Relaxed structures from a DFT study of HfCp2Me2 adsorbed on amorphous SiO2 with 4.1 F per nm²

They can include metastable forms and reference structures, such as a clean host or a free molecule. Learned potentials proposed many of the starting structures, and made any amorphous part.

A slab (C12F6H22HfO54Si29), relaxed in r2SCAN+rVV10 with the first 34 atoms held:
124
Lattice="12.0481 0 0 -0.1842 12.0409 0 0 0 31" pbc="T T F"
H 6.495 8.504 5
H 1.397 2.37 5.221
H 5.891 4.253 5.189
H 11.44 11.547 5.236
O 0.269 11.591 5.618
O 0.771 2.226 5.933
O 8.161 3.645 6.092
H 10.633 4.226 6.212
Si 6.606 3.958 6.436
Si 6.571 8.685 6.449
Si 0.771 0.764 6.654
O 7.192 10.182 6.744
H 2.94 4.14 6.884
Si 9.444 3.98 7.027
O 5.941 2.668 7.147
O 7.549 7.546 7.092
O 5.076 8.57 7.086
O 2.237 0.405 7.21
O 6.488 5.182 7.481
O 9.145 0.083 7.704
O 11.695 0.874 7.784
O 9.067 5.368 7.81
O 3.884 10.753 7.875
O 9.703 2.679 7.951
Si 7.654 6.183 7.968
Si 7.948 10.878 8
Si 3.326 0.06 8.346
Si 10.2 1.178 8.301
Si 4.285 9.267 8.312
O 8.806 9.659 8.647
O 2.967 8.441 8.835
O 6.863 11.426 9.101
O 5.329 9.28 9.562
O 2.308 11.819 9.685
Si 3.013 4.295 8.332
O 3 5.89 8.477
O 4.47 1.165 8.661
Si 5.362 2.516 8.662
O 4.385 3.749 8.986
O 1.807 3.586 9.152
O 7.301 6.46 9.516
Si 2.848 7.026 9.583
O 6.544 2.627 9.778
O 10.353 1.093 9.902
Si 9.183 9.477 10.222
O 1.408 6.808 10.302
O 10.667 10.007 10.494
O 11.743 3.269 10.564
O 4.128 7.04 10.59
Si 1.311 3.31 10.672
O 9.003 7.96 10.737
Si 7.105 11.498 10.709
O 9.061 3.181 10.754
Si 10.465 2.356 10.921
Si 4.973 8.401 10.924
O 7.964 0.872 11.041
Si 7.623 2.448 10.972
Si 7.657 7.083 10.953
Si 1.998 0.287 11.131
O 8.149 10.35 11.099
O 1.97 1.92 11.221
O 0.312 11.818 11.338
O 6.408 7.959 11.523
O 1.702 4.58 11.636
O 5.855 11.367 11.738
Si 1.181 6.12 11.757
Si 11.418 10.603 11.793
O 4.009 9.26 11.891
O 7.963 5.919 12.023
O 2.74 11.601 12.246
O 0.26 9.358 12.32
O 10.726 1.817 12.412
O 11.708 6.111 12.355
O 7.124 2.817 12.469
O 1.927 7.175 12.758
O 10.367 11.237 12.866
Si 3.36 10.283 12.967
H 3.668 4.5 13.412
Si 1.142 8.487 13.364
Si 5.897 11.401 13.382
Si 10.26 0.687 13.461
H 4.516 2.971 13.532
Si 8.528 5.698 13.502
F 9.208 4.278 13.582
O 8.729 1.025 13.82
Si 7.385 1.928 13.811
O 6.186 0.857 13.939
H 2.829 1.404 13.901
Si 11.264 6.538 13.872
O 9.672 6.773 13.886
O 2.28 9.496 13.894
F 7.106 10.523 13.869
O 4.535 10.775 13.947
H 1.064 3.424 14.005
C 4.33 3.912 14.06
H 5.273 4.462 14.129
O 0.047 7.838 14.382
F 7.376 5.792 14.553
F 11.098 0.808 14.779
C 2.31 1.745 14.781
C 1.39 2.821 14.839
F 11.601 5.353 14.854
F 7.378 2.889 15.042
H 3.831 6.547 15.019
C 3.686 6.097 15.989
C 2.477 1.24 16.086
Hf 3.419 3.586 16.092
C 0.981 2.971 16.18
H 1.468 6.045 16.195
H 3.128 0.432 16.376
H 5.302 1.514 16.452
H 0.281 3.704 16.549
H 5.765 5.657 16.637
C 2.442 5.818 16.598
C 4.707 5.635 16.848
C 1.667 2.01 16.956
C 5.037 2.379 17.07
H 5.949 2.958 17.239
C 2.7 5.192 17.846
H 1.583 1.879 18.024
H 4.72 1.98 18.042
C 4.099 5.088 17.999
H 1.956 4.861 18.555
H 4.615 4.636 18.831

A slab (C12F6H22HfO54Si29), relaxed in r2SCAN+rVV10 with the first 34 atoms held:
124
Lattice="12.0481 0 0 -0.1842 12.0409 0 0 0 31" pbc="T T F"
H 6.495 8.504 5
H 1.397 2.37 5.221
H 5.891 4.253 5.189
H 11.44 11.547 5.236
O 0.269 11.591 5.618
O 0.771 2.226 5.933
O 8.161 3.645 6.092
H 10.633 4.226 6.212
Si 6.606 3.958 6.436
Si 6.571 8.685 6.449
Si 0.771 0.764 6.654
O 7.192 10.182 6.744
H 2.94 4.14 6.884
Si 9.444 3.98 7.027
O 5.941 2.668 7.147
O 7.549 7.546 7.092
O 5.076 8.57 7.086
O 2.237 0.405 7.21
O 6.488 5.182 7.481
O 9.145 0.083 7.704
O 11.695 0.874 7.784
O 9.067 5.368 7.81
O 3.884 10.753 7.875
O 9.703 2.679 7.951
Si 7.654 6.183 7.968
Si 7.948 10.878 8
Si 3.326 0.06 8.346
Si 10.2 1.178 8.301
Si 4.285 9.267 8.312
O 8.806 9.659 8.647
O 2.967 8.441 8.835
O 6.863 11.426 9.101
O 5.329 9.28 9.562
O 2.308 11.819 9.685
Si 3.01 4.3 8.326
O 3.026 5.895 8.459
O 4.475 1.16 8.658
Si 5.358 2.515 8.661
O 4.373 3.74 8.99
O 1.787 3.612 9.136
O 7.313 6.456 9.52
Si 2.851 7.022 9.57
O 6.536 2.632 9.783
O 10.345 1.098 9.904
Si 9.184 9.483 10.222
O 1.397 6.794 10.259
O 10.665 10.024 10.491
O 11.735 3.278 10.559
O 4.124 7.035 10.587
Si 1.305 3.316 10.657
O 9.008 7.968 10.741
Si 7.1 11.496 10.71
O 9.049 3.183 10.762
Si 10.459 2.364 10.919
Si 4.971 8.396 10.923
Si 7.611 2.451 10.977
Si 7.667 7.083 10.958
Si 2.005 0.294 11.134
O 7.948 0.875 11.053
O 8.152 10.356 11.099
O 1.976 1.926 11.174
O 0.316 11.825 11.346
O 6.407 7.95 11.52
O 1.709 4.586 11.618
Si 1.168 6.123 11.721
O 5.849 11.355 11.734
Si 11.418 10.612 11.793
O 4.003 9.257 11.884
O 7.991 5.925 12.031
O 2.745 11.603 12.246
O 11.701 6.106 12.329
O 0.235 9.357 12.33
O 10.72 1.827 12.411
O 7.099 2.822 12.476
O 1.916 7.189 12.705
O 10.368 11.247 12.871
Si 3.355 10.281 12.963
Si 1.137 8.481 13.35
Si 5.888 11.389 13.378
Si 10.26 0.696 13.456
Si 8.542 5.663 13.51
F 9.202 4.23 13.567
O 8.729 1.031 13.824
Si 7.379 1.915 13.807
H 2.841 2.144 13.821
H 2.707 4.89 13.85
O 6.175 0.853 13.922
Si 11.3 6.49 13.87
O 9.705 6.702 13.935
O 2.269 9.494 13.883
F 7.112 10.533 13.867
O 4.536 10.753 13.946
H 1.173 2.681 14.049
H 4.988 3.64 14.361
O 0.065 7.804 14.378
C 2.011 2.168 14.535
F 7.378 5.738 14.545
H 1.688 1.138 14.725
F 11.092 0.832 14.781
C 3.234 4.925 14.788
F 11.705 5.292 14.81
F 7.337 2.857 15.056
C 4.447 4.259 15.059
C 2.818 5.576 15.969
H 1.927 6.172 16.086
H 4.97 1.538 16.194
H 11.559 2.939 16.16
C 4.793 4.499 16.405
Hf 2.665 3.132 16.458
H 5.664 4.111 16.91
H 3.728 0.59 17.024
C 4.198 1.578 16.967
C 0.207 2.884 16.981
C 3.783 5.306 16.975
H 0.691 0.716 17.063
C 0.83 1.709 17.462
H 0.398 5.004 17.615
C 0.687 3.973 17.738
H 4.711 1.742 17.922
H 3.758 5.669 17.99
C 1.69 2.069 18.52
C 1.615 3.472 18.686
H 2.318 1.398 19.085
H 2.152 4.054 19.419

A slab (C12F6H22HfO54Si29), relaxed in r2SCAN+rVV10 with the first 34 atoms held:
124
Lattice="12.0481 0 0 -0.1842 12.0409 0 0 0 31" pbc="T T F"
H 6.495 8.504 5
H 1.397 2.37 5.221
H 5.891 4.253 5.189
H 11.44 11.547 5.236
O 0.269 11.591 5.618
O 0.771 2.226 5.933
O 8.161 3.645 6.092
H 10.633 4.226 6.212
Si 6.606 3.958 6.436
Si 6.571 8.685 6.449
Si 0.771 0.764 6.654
O 7.192 10.182 6.744
H 2.94 4.14 6.884
Si 9.444 3.98 7.027
O 5.941 2.668 7.147
O 7.549 7.546 7.092
O 5.076 8.57 7.086
O 2.237 0.405 7.21
O 6.488 5.182 7.481
O 9.145 0.083 7.704
O 11.695 0.874 7.784
O 9.067 5.368 7.81
O 3.884 10.753 7.875
O 9.703 2.679 7.951
Si 7.654 6.183 7.968
Si 7.948 10.878 8
Si 3.326 0.06 8.346
Si 10.2 1.178 8.301
Si 4.285 9.267 8.312
O 8.806 9.659 8.647
O 2.967 8.441 8.835
O 6.863 11.426 9.101
O 5.329 9.28 9.562
O 2.308 11.819 9.685
Si 3.012 4.297 8.329
O 3.019 5.892 8.465
O 4.473 1.161 8.66
Si 5.359 2.515 8.66
O 4.379 3.743 8.99
O 1.799 3.594 9.144
O 7.303 6.458 9.517
Si 2.853 7.023 9.574
O 6.542 2.628 9.776
O 10.35 1.1 9.903
Si 9.183 9.475 10.222
O 1.407 6.792 10.277
O 10.667 10.005 10.496
O 11.741 3.278 10.564
O 4.128 7.038 10.588
Si 1.311 3.312 10.666
O 9.001 7.959 10.74
Si 7.105 11.496 10.709
O 9.053 3.183 10.766
Si 10.464 2.363 10.921
Si 4.968 8.401 10.925
O 7.961 0.873 11.044
Si 7.616 2.447 10.97
Si 7.654 7.082 10.957
Si 2 0.287 11.135
O 8.15 10.351 11.099
O 1.969 1.92 11.205
O 0.313 11.813 11.341
O 6.405 7.961 11.522
O 1.723 4.577 11.627
Si 1.189 6.116 11.74
O 5.856 11.368 11.739
Si 11.418 10.598 11.796
O 4.002 9.266 11.883
O 7.955 5.919 12.029
O 11.717 6.097 12.334
O 0.247 9.353 12.337
O 2.739 11.605 12.255
O 10.727 1.821 12.41
O 7.088 2.806 12.465
O 1.931 7.183 12.726
O 10.365 11.24 12.865
Si 3.351 10.28 12.969
Si 1.141 8.472 13.364
Si 5.893 11.388 13.38
Si 10.263 0.69 13.454
Si 8.534 5.682 13.501
F 9.19 4.248 13.561
H 3.62 2.153 13.738
O 8.727 1.026 13.813
Si 7.379 1.913 13.798
Si 11.284 6.496 13.863
O 9.692 6.74 13.882
O 2.273 9.49 13.893
F 7.11 10.523 13.87
O 4.537 10.756 13.947
O 6.179 0.845 13.951
H 1.412 3.65 14.009
H 3.456 5.165 14.092
H 5.045 4.431 14.267
O 0.061 7.796 14.38
C 2.934 2.127 14.572
F 7.398 5.767 14.568
C 1.768 2.917 14.714
F 11.096 0.82 14.775
C 4.239 4.926 14.821
F 11.611 5.277 14.802
F 7.349 2.869 15.037
H 4.652 5.871 15.193
C 3.067 1.337 15.734
H 3.857 0.628 15.931
C 1.18 2.618 15.959
H 0.281 3.063 16.354
H 1.278 5.555 16.403
Hf 3.389 3.702 16.503
C 1.985 1.647 16.598
H 6.448 4.513 16.616
H 5.917 1.906 16.963
C 1.93 5.242 17.223
C 5.741 4.098 17.315
C 5.447 2.724 17.486
H 1.794 1.203 17.563
H 2.451 6.129 17.597
H 1.273 4.898 18.03
C 4.912 4.83 18.188
H 4.867 5.905 18.264
C 4.448 2.613 18.487
H 4.017 1.694 18.852
C 4.115 3.916 18.915
H 3.366 4.172 19.647

A slab (C12F6H22HfO54Si29), relaxed in r2SCAN+rVV10 with the first 34 atoms held:
124
Lattice="12.0481 0 0 -0.1842 12.0409 0 0 0 31" pbc="T T F"
H 6.495 8.504 5
H 1.397 2.37 5.221
H 5.891 4.253 5.189
H 11.44 11.547 5.236
O 0.269 11.591 5.618
O 0.771 2.226 5.933
O 8.161 3.645 6.092
H 10.633 4.226 6.212
Si 6.606 3.958 6.436
Si 6.571 8.685 6.449
Si 0.771 0.764 6.654
O 7.192 10.182 6.744
H 2.94 4.14 6.884
Si 9.444 3.98 7.027
O 5.941 2.668 7.147
O 7.549 7.546 7.092
O 5.076 8.57 7.086
O 2.237 0.405 7.21
O 6.488 5.182 7.481
O 9.145 0.083 7.704
O 11.695 0.874 7.784
O 9.067 5.368 7.81
O 3.884 10.753 7.875
O 9.703 2.679 7.951
Si 7.654 6.183 7.968
Si 7.948 10.878 8
Si 3.326 0.06 8.346
Si 10.2 1.178 8.301
Si 4.285 9.267 8.312
O 8.806 9.659 8.647
O 2.967 8.441 8.835
O 6.863 11.426 9.101
O 5.329 9.28 9.562
O 2.308 11.819 9.685
Si 3.005 4.294 8.328
O 2.995 5.888 8.476
O 4.472 1.163 8.658
Si 5.358 2.517 8.662
O 4.374 3.745 8.988
O 1.788 3.583 9.13
O 7.309 6.456 9.519
Si 2.843 7.026 9.578
O 6.536 2.629 9.782
O 10.35 1.102 9.903
Si 9.182 9.481 10.222
O 1.395 6.821 10.287
O 10.664 10.016 10.498
O 11.733 3.287 10.569
O 4.125 7.035 10.585
Si 1.304 3.313 10.655
O 9.007 7.965 10.738
Si 7.099 11.497 10.71
O 9.045 3.181 10.768
Si 10.458 2.366 10.921
Si 4.972 8.395 10.92
O 7.955 0.872 11.049
Si 7.607 2.446 10.983
Si 7.666 7.081 10.956
Si 1.998 0.289 11.132
O 8.147 10.352 11.099
O 1.957 1.919 11.188
O 0.312 11.815 11.351
O 6.406 7.947 11.521
O 1.727 4.591 11.597
Si 1.18 6.121 11.739
O 5.848 11.36 11.735
Si 11.414 10.603 11.802
O 4.003 9.255 11.882
O 7.992 5.924 12.027
O 0.237 9.351 12.34
O 2.73 11.598 12.253
O 10.724 1.819 12.409
O 11.717 6.087 12.357
O 7.087 2.812 12.476
O 1.927 7.176 12.739
O 10.363 11.243 12.876
Si 3.356 10.276 12.961
Si 1.138 8.475 13.365
Si 5.893 11.389 13.38
Si 10.245 0.695 13.455
F 9.216 4.23 13.55
Si 8.55 5.659 13.502
H 3.724 3.283 13.699
H 1.332 3.449 13.722
O 8.722 1.04 13.825
Si 7.364 1.927 13.823
O 6.189 0.837 13.946
H 3.564 1.523 13.868
Si 11.302 6.487 13.892
O 9.706 6.702 13.933
O 2.273 9.492 13.888
F 7.105 10.507 13.86
O 4.533 10.756 13.944
H 1.205 1.705 14.033
C 3.241 2.483 14.259
C 1.728 2.62 14.307
O 0.062 7.806 14.39
F 7.38 5.734 14.534
F 11.092 0.831 14.775
F 11.69 5.296 14.847
H 2.561 5.372 14.94
F 7.368 2.896 15.045
H 1.309 2.841 15.332
H 2.171 11.899 15.467
H 5.138 5.103 15.612
C 2.937 5.129 15.923
H 5.015 2.389 16.291
C 4.293 5.002 16.275
C 2.522 0.327 16.425
Hf 3.241 2.708 16.484
H 4.48 11.936 16.825
H 0.515 1.176 16.919
C 3.734 0.332 17.147
C 2.147 4.837 17.069
H 1.07 4.877 17.126
C 1.55 1.031 17.189
C 4.358 4.647 17.644
C 3.039 4.561 18.137
H 5.263 4.454 18.199
C 3.522 1.044 18.351
C 2.172 1.462 18.381
H 4.27 1.249 19.102
H 2.757 4.316 19.149
H 1.697 2.024 19.17
